Relaxed structures: Rh(001) on Al2O3(11−20) (corundum structure)

The metal film is strained to fit the substrate, and the learned potential PET-MAD placed it. DFT then relaxed the substrate's upper half and the film's two nearest planes, with the rest of the film rigid.

The substrate's slab alone (32 Al and 48 O atoms), relaxed in r2SCAN+rVV10:
80
Lattice="0.5206 5.094 0 -13.9717 0 0 0 0 27.4082" pbc="T T F"
O -8.213 5.091 5.5
O -1.228 5.091 5.5
O -10.989 1.808 5.753
O -4.003 1.808 5.753
O -12.941 3.285 5.753
O -5.955 3.285 5.753
Al -9.378 1.327 6.387
Al -2.392 1.327 6.387
Al -7.568 3.762 6.388
Al -0.582 3.762 6.388
Al -12.727 1.606 6.475
Al -5.741 1.606 6.475
Al -11.204 3.486 6.476
Al -4.218 3.486 6.476
O -7.503 1.777 7.043
O -0.517 1.777 7.043
O -9.443 3.316 7.046
O -2.457 3.316 7.046
O -12.226 0 7.277
O -5.24 0 7.277
O -11.966 2.546 7.971
O -4.98 2.546 7.971
O -9.729 0.761 8.097
O -2.744 0.761 8.097
O -7.215 4.333 8.097
O -0.229 4.333 8.097
Al -11.392 1.021 8.821
Al -4.406 1.021 8.821
Al -7.925 1.064 8.76
Al -0.939 1.064 8.76
Al -9.02 4.03 8.76
Al -2.034 4.03 8.76
Al -12.539 4.073 8.82
Al -5.553 4.073 8.82
O -13.216 0.78 9.521
O -6.23 0.78 9.521
O -10.714 4.314 9.521
O -3.728 4.314 9.521
O -8.472 2.547 9.713
O -1.486 2.547 9.713
O -8.732 0 10.282
O -1.747 0 10.282
O -10.975 1.76 10.479
O -3.99 1.76 10.479
O -12.955 3.334 10.479
O -5.969 3.334 10.479
Al -12.799 1.524 11.158
Al -9.279 1.482 11.224
Al -5.813 1.524 11.158
Al -2.293 1.482 11.224
Al -11.131 3.57 11.157
Al -7.666 3.611 11.224
Al -4.145 3.57 11.157
Al -0.68 3.611 11.224
O -7.476 1.785 11.88
O -0.491 1.785 11.88
O -9.468 3.308 11.88
O -2.482 3.308 11.88
O -12.226 0 12.009
O -5.24 0 12.009
O -11.965 2.546 12.713
O -4.979 2.546 12.713
O -9.702 0.769 12.938
O -2.716 0.769 12.938
O -7.243 4.324 12.94
O -0.257 4.324 12.94
Al -11.463 0.941 13.506
Al -4.478 0.941 13.506
Al -12.466 4.152 13.507
Al -5.481 4.152 13.507
Al -7.828 1.214 13.594
Al -0.842 1.214 13.594
Al -9.116 3.877 13.595
Al -2.13 3.877 13.595
O -13.202 0.735 14.23
O -6.217 0.735 14.23
O -10.727 4.358 14.23
O -3.741 4.358 14.23
O -8.472 2.545 14.48
O -1.486 2.545 14.48

The strained film alone (40 Rh atoms), relaxed in r2SCAN+rVV10:
40
Lattice="0.5206 5.094 0 -13.9717 0 0 0 0 27.4082" pbc="T T F"
Rh -7.192 0.205 16.643
Rh -9.934 0.715 16.643
Rh -12.676 1.224 16.643
Rh -1.447 1.734 16.643
Rh -4.189 2.243 16.643
Rh -6.931 2.752 16.643
Rh -9.674 3.262 16.643
Rh -12.416 3.771 16.643
Rh -1.186 4.281 16.643
Rh -3.929 4.79 16.643
Rh -0.209 0.207 18.499
Rh -2.951 0.717 18.499
Rh -5.693 1.226 18.499
Rh -8.436 1.735 18.499
Rh -11.178 2.245 18.499
Rh 0.052 2.754 18.499
Rh -2.691 3.263 18.499
Rh -5.433 3.773 18.499
Rh -8.175 4.282 18.499
Rh -10.918 4.792 18.499
Rh -7.195 0.209 20.402
Rh -9.938 0.718 20.402
Rh -12.68 1.228 20.402
Rh -1.45 1.737 20.402
Rh -4.193 2.246 20.402
Rh -6.935 2.756 20.402
Rh -9.677 3.265 20.402
Rh -12.42 3.774 20.402
Rh -1.19 4.284 20.402
Rh -3.933 4.793 20.402
Rh -0.21 0.209 22.296
Rh -2.952 0.718 22.296
Rh -5.694 1.228 22.296
Rh -8.436 1.737 22.296
Rh -11.179 2.246 22.296
Rh 0.051 2.756 22.296
Rh -2.692 3.265 22.296
Rh -5.434 3.774 22.296
Rh -8.176 4.284 22.296
Rh -10.918 4.793 22.296
